Crystal record: Rb6Au2IBr3 (C2)

This crystal was derived from Cs3AuI2 (Immm; itself a constructed crystal) by replacing 75% of the I by Br in an ordered pattern, then replacing Cs by Rb.

r2SCAN: meta-GGA DFT (our DFT code), gave the structure
HSE06: hybrid DFT (our DFT code), at the r2SCAN geometry
PBEsol: plane-wave DFT (our DFT code), relaxed for itself

Computing times, on virtual CPUs of a shared Intel Xeon server
Method | k-points | One run
r2SCAN (our DFT code) | 3×3×3 | 2.6 min on 2 CPUs
PBEsol (our DFT code) | 3×3×3 | 2 min on 1 CPU
r2SCAN+D4 (our DFT code) | 3×3×3 | 89 s on 1 CPU
DD-r2SCANH (VASP) | 2×2×2 | not given
HSE06 (our DFT code) | 2×2×2 | 2.1 min on 1 CPU
One run is the wall time to compute the 12-atom cell from scratch, at fixed geometry with those k-points, plus any analysis of its bands, orbitals and charges, which differs between methods. One run of DD-r2SCANH (VASP) leaves out the run for its permittivity. Semilocal runs correct the energies, forces and stresses of HSE06 (our DFT code) for a coarse k-mesh, and a single run's time leaves them out.

Spin-orbit coupling is left out of the properties listed below, though the crystal holds I. The formation energy's elemental references include the Br2 molecule and the I2 molecule. The HSE06 k-mesh is coarse, which can put its gap about 0.05 eV off.

The crystal is monoclinic (C2). Its primitive cell in POSCAR format:
Rb6Au2IBr3
1.0
-2.4807 -3.5136 -7.4611
2.4807 3.5136 -7.4611
4.9554 -7.0229 0
Br I Rb Au
3 1 6 2
Direct
0.084 0.584 0.75
0.4194 0.9194 0.75
0.9158 0.4158 0.25
0.5842 0.0842 0.25
0.0138 0.998 0.9941
0.498 0.5138 0.5059
0.1548 0.1714 0.5062
0.6714 0.6548 0.9938
0.3213 0.3405 0.9947
0.8405 0.8213 0.5053
0.7465 0.2465 0.75
0.2504 0.7504 0.25

At 0 K, r2SCAN finds no imaginary vibration at the zone centre.

Property | r2SCAN | HSE06 | PBEsol
Band gap (eV) | 3.67 | 3.83 | 3.31
Formation energy (eV/atom) | −1.428 | n/a | −1.211
Volume per atom (Å³) | 43.32 | n/a | 41.72
Mean static permittivity | 5.3 | n/a | 5.8

In r2SCAN the gap is indirect; the valence edge is mainly Au s. The hybrid DD-r2SCANH in the program VASP disagrees on the band gap, giving 5.20 eV.